Relaxed structures: P63/mmc BaNiO3(10-10) on Pnma LaFeO3(110)

2 cells of BaNiO3(10-10) on 1 of LaFeO3(110), with [1-210] along [001]; the film is strained by +0.6% and −1.5% in the plane and +0.6% along its normal. The learned potential PET-MAD placed the film on the substrate, for up to three pairs of terminations. DFT then relaxed up to 6 Å on each side of the interface, with the rest of the substrate held and the rest of the film rigid, and the same atoms of each slab alone.

The interface (20 Ba, 16 Fe, 16 La, 20 Ni and 108 O atoms), relaxed in r2SCAN+rVV10:
180
Lattice="5.5332 0 0 0 9.5853 0 0 0 56" pbc="T T F"
O 0.411 5.012 6.829
La 2.684 4.854 6.932
O 3.779 2.692 6.977
O 3.648 6.922 7.031
Fe 5.276 6.367 7.884
Fe 2.76 1.721 8.092
O 1.377 0.604 8.493
La 2.789 8.087 8.908
La 5.369 3.13 8.957
O 2.19 3.289 9.018
O 1.572 6.026 9.032
O 5.236 7.93 9.036
O 4.27 5.21 9.059
O 4.043 0.959 9.256
Fe 0.058 0.035 10.007
Fe 2.694 4.833 10.145
O 1.525 8.719 10.938
O 0.394 1.682 11.089
La 0.035 6.523 11.094
O 3.94 3.666 11.207
O 1.192 4.404 11.308
O 3.139 6.413 11.268
La 2.799 1.53 11.384
O 4.295 8.959 11.474
Fe 0 3.223 12.321
Fe 2.767 8.016 12.321
O 1.206 7.066 13.123
La 2.731 4.914 13.316
O 2.353 0.07 13.388
O 4.328 2.062 13.42
O 1.561 2.781 13.483
O 5.12 4.773 13.515
La 5.498 9.514 13.587
O 3.972 7.362 13.78
Fe 2.767 1.62 14.582
Fe 0 6.412 14.582
O 1.561 5.463 15.384
La 0.035 3.31 15.578
O 0.413 8.052 15.649
O 3.972 0.459 15.682
O 1.206 1.177 15.744
O 3.18 3.17 15.776
La 2.802 7.911 15.848
O 4.328 5.759 16.041
Fe 0 0.017 16.843
Fe 2.767 4.809 16.843
O 1.206 3.86 17.645
La 2.731 1.707 17.839
O 2.353 6.449 17.911
O 4.328 8.441 17.943
O 5.12 1.567 18.038
O 1.561 9.16 18.005
La 5.498 6.308 18.109
O 3.972 4.156 18.303
Fe 0.006 3.196 19.108
Fe 2.756 8.003 19.135
O 1.586 2.274 19.933
La 0.03 0.115 20.067
O 0.354 4.818 20.202
O 3.933 6.793 20.179
O 1.144 7.569 20.207
La 2.771 4.693 20.309
O 3.163 9.552 20.375
O 4.372 2.49 20.566
Fe 5.45 6.418 21.369
Fe 2.859 1.638 21.498
O 1.216 0.753 22.218
O 1.581 6.025 22.305
O 4.995 8.063 22.343
O 2.462 3.364 22.351
La 2.616 8.129 22.44
La 0.083 3.186 22.557
O 4.401 5.216 22.586
O 4.066 1.073 23.042
Fe 5.493 9.542 23.398
Fe 2.628 5.054 23.51
O 1.102 8.51 24.372
O 1.133 4.373 24.468
O 3.161 6.572 24.55
La 5.441 6.367 24.969
Ba 2.344 3.308 26.563
Ba 2.462 8.484 26.575
O 5.128 3.464 26.692
O 5.188 8.228 26.697
O 0.891 5.874 27.326
O 3.988 5.884 27.345
O 0.88 1.09 27.406
O 3.915 1.062 27.425
Ni 5.154 2.271 28.102
Ni 5.177 4.669 28.084
Ni 5.201 7.062 28.123
Ni 5.19 9.466 28.112
O 0.878 3.464 28.81
O 3.933 3.496 28.833
O 0.912 8.273 28.831
O 3.976 8.249 28.861
O 5.18 1.06 29.546
O 5.21 5.857 29.541
Ba 2.433 5.907 29.718
Ba 2.411 1.119 29.787
Ba 5.191 3.551 31.359
Ba 5.194 8.31 31.369
O 2.424 3.55 31.562
O 2.424 8.342 31.562
O 1.187 1.148 32.275
O 3.662 1.16 32.277
O 1.187 5.94 32.275
O 3.662 5.953 32.277
Ni 2.425 2.353 33.001
Ni 2.426 4.749 33.002
Ni 2.425 7.146 33.001
Ni 2.426 9.541 33.002
O 1.188 3.545 33.727
O 3.664 3.558 33.725
O 1.188 8.338 33.727
O 3.664 8.351 33.725
O 2.426 1.156 34.441
O 2.426 5.949 34.441
Ba 5.192 1.154 34.633
Ba 5.192 5.946 34.633
Ba 2.426 3.551 36.262
Ba 2.426 8.344 36.262
O 5.19 3.55 36.453
O 5.19 8.342 36.453
O 3.953 1.148 37.167
O 0.896 1.16 37.169
O 3.953 5.94 37.167
O 0.896 5.953 37.169
Ni 5.192 2.353 37.893
Ni 5.192 4.749 37.894
Ni 5.192 7.146 37.893
Ni 5.192 9.541 37.894
O 3.954 3.545 38.618
O 0.897 3.558 38.617
O 3.954 8.338 38.618
O 0.897 8.351 38.617
O 5.192 1.156 39.333
O 5.192 5.949 39.333
Ba 2.426 1.154 39.525
Ba 2.426 5.946 39.525
Ba 5.192 3.551 41.154
Ba 5.192 8.344 41.154
O 2.424 3.55 41.345
O 2.424 8.342 41.345
O 1.187 1.148 42.059
O 3.662 1.16 42.061
O 1.187 5.94 42.059
O 3.662 5.953 42.061
Ni 2.425 2.353 42.785
Ni 2.426 4.749 42.786
Ni 2.425 7.146 42.785
Ni 2.426 9.541 42.786
O 1.188 3.545 43.51
O 3.664 3.558 43.509
O 1.188 8.338 43.51
O 3.664 8.351 43.509
O 2.426 1.156 44.224
O 2.426 5.949 44.224
Ba 5.192 1.154 44.417
Ba 5.192 5.946 44.417
Ba 2.427 3.547 46.021
Ba 2.427 8.34 46.021
O 5.194 3.547 46.271
O 5.194 8.34 46.271
O 3.941 1.15 46.997
O 0.912 1.151 47
O 0.912 5.944 47
O 3.941 5.942 46.997
Ni 5.194 2.356 47.732
Ni 5.193 4.739 47.733
Ni 5.194 7.148 47.732
Ni 5.193 9.532 47.733
O 0.927 3.548 48.415
O 3.928 3.547 48.415
O 0.927 8.341 48.415
O 3.928 8.34 48.415
O 5.194 1.151 49.143
O 5.194 5.944 49.143
Ba 2.429 1.149 49.152
Ba 2.429 5.942 49.152

The strained slab of P63/mmc BaNiO3(10-10) alone (20 Ba, 20 Ni and 60 O atoms), relaxed in r2SCAN+rVV10:
100
Lattice="5.5332 0 0 0 9.5853 0 0 0 35.84" pbc="T T F"
Ba 2.426 3.535 6.686
O 5.192 3.514 6.696
Ba 2.427 8.327 6.686
O 5.193 8.307 6.696
O 0.917 1.117 7.409
O 3.934 1.117 7.409
O 0.917 5.91 7.409
O 3.934 5.91 7.409
Ni 5.192 2.309 8.099
Ni 5.192 4.718 8.1
Ni 5.193 7.102 8.099
Ni 5.193 9.511 8.1
O 0.905 3.513 8.83
O 3.946 3.513 8.83
O 0.906 8.306 8.83
O 3.947 8.306 8.83
O 5.192 1.117 9.556
O 5.192 5.909 9.555
Ba 2.425 1.148 9.796
Ba 2.426 5.941 9.796
Ba 5.192 3.548 11.376
Ba 5.192 8.342 11.377
O 2.424 3.554 11.594
O 2.424 8.347 11.594
O 1.187 1.152 12.307
O 3.662 1.164 12.309
O 1.187 5.945 12.307
O 3.662 5.957 12.309
Ni 2.425 2.357 13.034
Ni 2.426 4.753 13.034
Ni 2.425 7.15 13.034
Ni 2.426 9.546 13.034
O 1.188 3.55 13.759
O 3.664 3.562 13.758
O 1.188 8.342 13.759
O 3.664 8.355 13.758
O 2.426 1.161 14.473
O 2.426 5.953 14.473
Ba 5.193 1.158 14.666
Ba 5.193 5.951 14.666
Ba 2.426 3.556 16.295
Ba 2.426 8.349 16.295
O 5.19 3.554 16.486
O 5.19 8.347 16.486
O 0.896 1.164 17.201
O 3.954 1.152 17.199
O 3.954 5.945 17.199
O 0.896 5.957 17.201
Ni 5.192 2.357 17.925
Ni 5.192 4.753 17.926
Ni 5.192 7.15 17.925
Ni 5.192 9.546 17.926
O 0.897 3.562 18.65
O 0.897 8.355 18.65
O 3.954 3.55 18.651
O 3.954 8.342 18.651
O 5.193 1.161 19.365
O 5.193 5.953 19.365
Ba 2.426 1.158 19.558
Ba 2.426 5.951 19.558
Ba 5.193 3.556 21.187
Ba 5.193 8.349 21.187
O 2.424 3.554 21.378
O 2.424 8.347 21.378
O 1.187 1.152 22.091
O 3.662 1.164 22.093
O 1.187 5.945 22.091
O 3.662 5.957 22.093
Ni 2.425 2.357 22.817
Ni 2.426 4.753 22.818
Ni 2.425 7.15 22.817
Ni 2.426 9.546 22.818
O 1.188 3.55 23.543
O 3.664 3.562 23.542
O 1.188 8.342 23.543
O 3.664 8.355 23.542
O 2.426 1.161 24.257
O 2.426 5.953 24.257
Ba 5.193 1.158 24.45
Ba 5.193 5.951 24.45
Ba 2.427 3.552 26.054
Ba 2.427 8.344 26.054
O 5.194 3.551 26.303
O 5.194 8.344 26.303
O 0.912 1.155 27.032
O 3.941 1.154 27.029
O 0.912 5.948 27.032
O 3.941 5.947 27.029
Ni 5.194 2.36 27.764
Ni 5.194 4.744 27.765
Ni 5.194 7.153 27.764
Ni 5.194 9.537 27.765
O 0.927 3.553 28.447
O 3.928 3.552 28.448
O 0.927 8.345 28.447
O 3.928 8.344 28.448
Ba 2.429 1.153 29.184
O 5.194 1.156 29.175
Ba 2.429 5.946 29.184
O 5.194 5.949 29.175

The interface (20 Ba, 16 Fe, 16 La, 20 Ni and 108 O atoms), relaxed in r2SCAN+rVV10:
180
Lattice="5.5332 0 0 0 9.5853 0 0 0 56" pbc="T T F"
O 0.111 7.269 6.617
La 5.381 9.5 6.981
O 3.012 9.464 7.184
O 4.546 2.182 7.315
Fe 2.95 1.549 8.144
Fe 5.515 6.405 8.146
O 1.145 0.706 8.839
O 2.365 3.113 9.117
O 4.364 5.298 9.06
O 1.512 5.967 9.14
La 2.701 8.11 9.125
La 5.481 3.055 9.223
O 5.136 8.032 9.182
O 3.94 0.872 9.632
Fe 2.755 4.779 10.086
Fe 5.526 0.03 10.347
O 1.535 8.691 11.103
O 4.013 3.743 11.319
La 0 6.427 11.305
O 0.368 1.65 11.383
O 1.257 4.329 11.4
O 3.12 6.393 11.363
La 2.771 1.609 11.549
O 4.332 8.885 11.724
Fe 0 3.223 12.489
Fe 2.767 8.016 12.489
O 1.206 7.066 13.291
La 2.731 4.914 13.484
O 2.353 0.07 13.556
O 4.328 2.062 13.588
O 1.561 2.781 13.651
O 5.12 4.773 13.683
La 5.498 9.514 13.755
O 3.972 7.362 13.948
Fe 2.767 1.62 14.75
Fe 0 6.412 14.75
O 1.561 5.463 15.552
La 0.035 3.31 15.745
O 3.972 0.459 15.85
O 0.413 8.052 15.817
O 1.206 1.177 15.912
O 3.18 3.17 15.944
La 2.802 7.911 16.016
O 4.328 5.759 16.209
Fe 0 0.017 17.011
Fe 2.767 4.809 17.011
O 1.206 3.86 17.813
La 2.731 1.707 18.007
O 2.353 6.449 18.079
O 4.328 8.441 18.111
O 5.12 1.567 18.206
O 1.561 9.16 18.173
La 5.498 6.308 18.277
O 3.972 4.156 18.471
Fe 0.007 3.205 19.298
Fe 2.784 8.012 19.297
O 1.595 2.282 20.011
La 0 0.045 20.225
O 4.079 6.913 20.302
O 0.377 4.847 20.401
La 2.753 4.813 20.422
O 1.309 7.478 20.542
O 3.156 9.567 20.488
O 4.35 2.494 20.75
Fe 2.745 1.652 21.509
Fe 5.521 6.475 21.71
O 1.147 0.765 22.18
O 2.274 3.325 22.444
O 4.115 5.398 22.48
La 2.688 8.142 22.588
O 5.073 8.144 22.65
La 5.389 3.214 22.776
O 1.428 5.914 22.997
O 3.859 0.928 23.161
Fe 0.114 0.183 23.627
Fe 2.764 4.76 23.605
O 1.559 8.951 24.526
O 3.836 3.715 24.622
O 0.486 1.892 24.696
La 2.707 1.474 25.246
Ba 0.195 8.014 26.706
Ba 5.451 3.641 26.762
O 2.69 3.359 26.942
O 2.899 8.197 26.895
O 4.01 1.06 27.532
O 1.564 0.969 27.579
O 1.552 5.828 27.618
O 4.052 5.768 27.63
Ni 2.759 4.605 28.332
Ni 2.85 6.995 28.304
Ni 2.844 9.39 28.297
Ni 2.75 2.198 28.354
O 3.987 3.396 29.05
O 1.611 8.198 29.011
O 4.098 8.2 29.023
O 1.518 3.402 29.085
O 2.81 0.98 29.765
O 2.803 5.795 29.756
Ba 0.031 1.047 29.93
Ba 0.037 5.864 29.995
Ba 2.797 3.467 31.587
Ba 2.804 8.291 31.57
O 0.032 3.509 31.774
O 0.032 8.302 31.774
O 1.27 1.119 32.489
O 4.328 1.107 32.487
O 1.27 5.912 32.489
O 4.328 5.9 32.487
Ni 0.034 2.312 33.213
Ni 0.034 4.708 33.214
Ni 0.034 7.105 33.213
Ni 0.034 9.501 33.214
O 1.272 3.517 33.938
O 4.329 3.505 33.939
O 1.272 8.31 33.938
O 4.329 8.297 33.939
O 0.034 1.115 34.653
O 0.034 5.908 34.653
Ba 2.801 1.113 34.846
Ba 2.801 5.906 34.846
Ba 0.034 3.511 36.475
Ba 0.034 8.304 36.475
O 2.799 3.509 36.666
O 2.799 8.302 36.666
O 1.562 1.107 37.379
O 4.037 1.119 37.381
O 1.562 5.9 37.379
O 4.037 5.912 37.381
Ni 2.8 2.312 38.105
Ni 2.801 4.708 38.106
Ni 2.8 7.105 38.105
Ni 2.801 9.501 38.106
O 1.562 3.505 38.831
O 4.039 3.517 38.83
O 1.562 8.297 38.831
O 4.039 8.31 38.83
O 2.801 1.115 39.545
O 2.801 5.908 39.545
Ba 0.034 1.113 39.738
Ba 0.034 5.906 39.738
Ba 2.801 3.511 41.367
Ba 2.801 8.304 41.367
O 0.032 3.509 41.558
O 0.032 8.302 41.558
O 1.27 1.119 42.273
O 4.328 1.107 42.271
O 1.27 5.912 42.273
O 4.328 5.9 42.271
Ni 0.034 2.312 42.997
Ni 0.034 4.708 42.998
Ni 0.034 7.105 42.997
Ni 0.034 9.501 42.998
O 1.272 3.517 43.722
O 4.329 3.505 43.723
O 1.272 8.31 43.722
O 4.329 8.297 43.723
O 0.034 1.115 44.437
O 0.034 5.908 44.437
Ba 2.801 1.113 44.63
Ba 2.801 5.906 44.63
Ba 0.035 3.507 46.234
Ba 0.035 8.299 46.234
O 2.802 3.506 46.483
O 2.802 8.299 46.483
O 1.549 1.109 47.209
O 4.053 1.11 47.212
O 1.549 5.902 47.209
O 4.053 5.903 47.212
Ni 2.802 2.315 47.944
Ni 2.802 4.699 47.945
Ni 2.802 7.108 47.944
Ni 2.802 9.492 47.945
O 1.536 3.507 48.627
O 4.068 3.508 48.627
O 1.536 8.299 48.627
O 4.068 8.3 48.627
Ba 0.037 1.108 49.364
O 2.802 1.111 49.355
Ba 0.037 5.901 49.364
O 2.802 5.903 49.355

The interface (20 Ba, 16 Fe, 16 La, 20 Ni and 108 O atoms), relaxed in r2SCAN+rVV10:
180
Lattice="5.5332 0 0 0 9.5853 0 0 0 56" pbc="T T F"
O 5.285 5.746 6.62
La 3.23 5.103 6.893
O 3.803 2.833 7.254
O 2.238 7.223 7.286
Fe 0.538 6.742 7.894
Fe 2.805 1.77 8.322
O 1.461 0.587 8.704
O 4.012 5.287 9.074
O 5.323 7.962 9.116
La 5.392 3.29 9.306
O 1.213 5.622 9.267
La 2.942 8.13 9.254
O 4.103 0.93 9.418
O 2.202 3.078 9.498
Fe 0.156 0.099 10.125
Fe 2.648 4.796 10.284
O 1.522 8.723 11.12
O 0.378 1.684 11.307
La 0.009 6.507 11.267
O 4.024 3.74 11.387
O 3.087 6.439 11.377
La 2.825 1.569 11.567
O 1.229 4.407 11.586
O 4.292 8.917 11.636
Fe 0 3.223 12.523
Fe 2.767 8.016 12.523
O 1.206 7.066 13.325
La 2.731 4.914 13.518
O 2.353 0.07 13.59
O 4.328 2.062 13.622
O 1.561 2.781 13.684
O 5.12 4.773 13.717
La 5.498 9.514 13.788
O 3.972 7.362 13.982
Fe 2.767 1.62 14.784
Fe 0 6.412 14.784
O 1.561 5.463 15.586
La 0.035 3.31 15.779
O 3.972 0.459 15.883
O 1.206 1.177 15.946
O 0.413 8.052 15.851
O 3.18 3.17 15.978
La 2.802 7.911 16.05
O 4.328 5.759 16.243
Fe 0 0.017 17.045
Fe 2.767 4.809 17.045
O 1.206 3.86 17.847
La 2.731 1.707 18.041
O 2.353 6.449 18.112
O 4.328 8.441 18.145
O 5.12 1.567 18.239
O 1.561 9.16 18.207
La 5.498 6.308 18.311
O 3.972 4.156 18.504
Fe 0.005 3.182 19.325
Fe 2.798 8.03 19.35
O 1.574 2.282 20.121
O 4.111 6.867 20.196
La 0.008 0.094 20.3
La 2.738 4.74 20.425
O 0.368 4.799 20.463
O 1.353 7.426 20.591
O 3.133 9.576 20.576
O 4.321 2.515 20.812
Fe 5.465 6.467 21.573
Fe 2.774 1.655 21.756
O 4.006 5.464 22.304
O 1.089 0.844 22.395
O 5.015 8.137 22.44
La 5.481 3.333 22.72
O 2.333 3.385 22.662
La 2.587 8.094 22.729
O 1.147 5.782 23.13
O 3.886 0.946 23.27
Fe 5.438 9.577 23.587
Fe 2.905 5.027 23.714
O 4.323 4.194 24.626
O 1.094 8.593 24.558
O 3.277 6.77 24.677
La 5.494 6.353 25.244
Ba 2.977 3.246 26.734
Ba 2.714 8.54 26.718
O 0.158 3.447 26.905
O 5.49 8.213 26.918
O 1.27 5.903 27.514
O 1.315 1.037 27.632
O 4.347 1.09 27.624
O 4.361 5.819 27.564
Ni 0.111 2.257 28.315
Ni 0.104 4.653 28.291
Ni 0.016 7.048 28.335
Ni 0.024 9.452 28.326
O 1.354 3.466 29.031
O 4.407 3.464 29.018
O 1.257 8.243 29.029
O 4.316 8.249 29.066
O 0.073 5.84 29.749
O 0.066 1.043 29.758
Ba 2.827 5.903 29.915
Ba 2.833 1.115 30.001
Ba 0.067 3.558 31.57
Ba 0.062 8.308 31.58
O 2.829 3.563 31.769
O 2.829 8.355 31.769
O 1.592 1.16 32.482
O 4.068 1.173 32.484
O 1.592 5.953 32.482
O 4.068 5.965 32.484
Ni 2.831 2.366 33.208
Ni 2.831 4.761 33.209
Ni 2.831 7.158 33.208
Ni 2.831 9.554 33.209
O 1.593 3.558 33.934
O 4.069 3.571 33.933
O 1.593 8.351 33.934
O 4.069 8.363 33.933
O 2.832 1.169 34.648
O 2.832 5.961 34.648
Ba 0.065 1.167 34.841
Ba 0.065 5.959 34.841
Ba 2.832 3.564 36.47
Ba 2.832 8.357 36.47
O 0.063 3.563 36.661
O 0.063 8.355 36.661
O 1.301 1.173 37.376
O 4.359 1.16 37.374
O 1.301 5.965 37.376
O 4.359 5.953 37.374
Ni 0.064 2.366 38.1
Ni 0.065 4.761 38.101
Ni 0.064 7.158 38.1
Ni 0.065 9.554 38.101
O 1.303 3.571 38.825
O 4.36 3.558 38.826
O 1.303 8.363 38.825
O 4.36 8.351 38.826
O 0.065 1.169 39.54
O 0.065 5.961 39.54
Ba 2.832 1.167 39.733
Ba 2.832 5.959 39.733
Ba 0.065 3.564 41.362
Ba 0.065 8.357 41.362
O 2.829 3.563 41.553
O 2.829 8.355 41.553
O 1.592 1.16 42.266
O 4.068 1.173 42.268
O 1.592 5.953 42.266
O 4.068 5.965 42.268
Ni 2.831 2.366 42.992
Ni 2.831 4.761 42.993
Ni 2.831 7.158 42.992
Ni 2.831 9.554 42.993
O 1.593 3.558 43.718
O 4.069 3.571 43.717
O 1.593 8.351 43.718
O 4.069 8.363 43.717
O 2.832 1.169 44.432
O 2.832 5.961 44.432
Ba 0.065 1.167 44.625
Ba 0.065 5.959 44.625
Ba 2.832 3.56 46.229
Ba 2.832 8.353 46.229
O 0.067 3.56 46.478
O 0.067 8.352 46.478
O 1.317 1.164 47.207
O 4.347 1.163 47.204
O 1.317 5.956 47.207
O 4.347 5.955 47.204
Ni 0.066 2.368 47.939
Ni 0.066 4.752 47.94
Ni 0.066 7.161 47.939
Ni 0.066 9.545 47.94
O 1.333 3.561 48.622
O 4.333 3.56 48.623
O 1.333 8.354 48.622
O 4.333 8.353 48.623
O 0.066 1.164 49.35
Ba 2.835 1.162 49.359
O 0.066 5.957 49.35
Ba 2.835 5.955 49.359
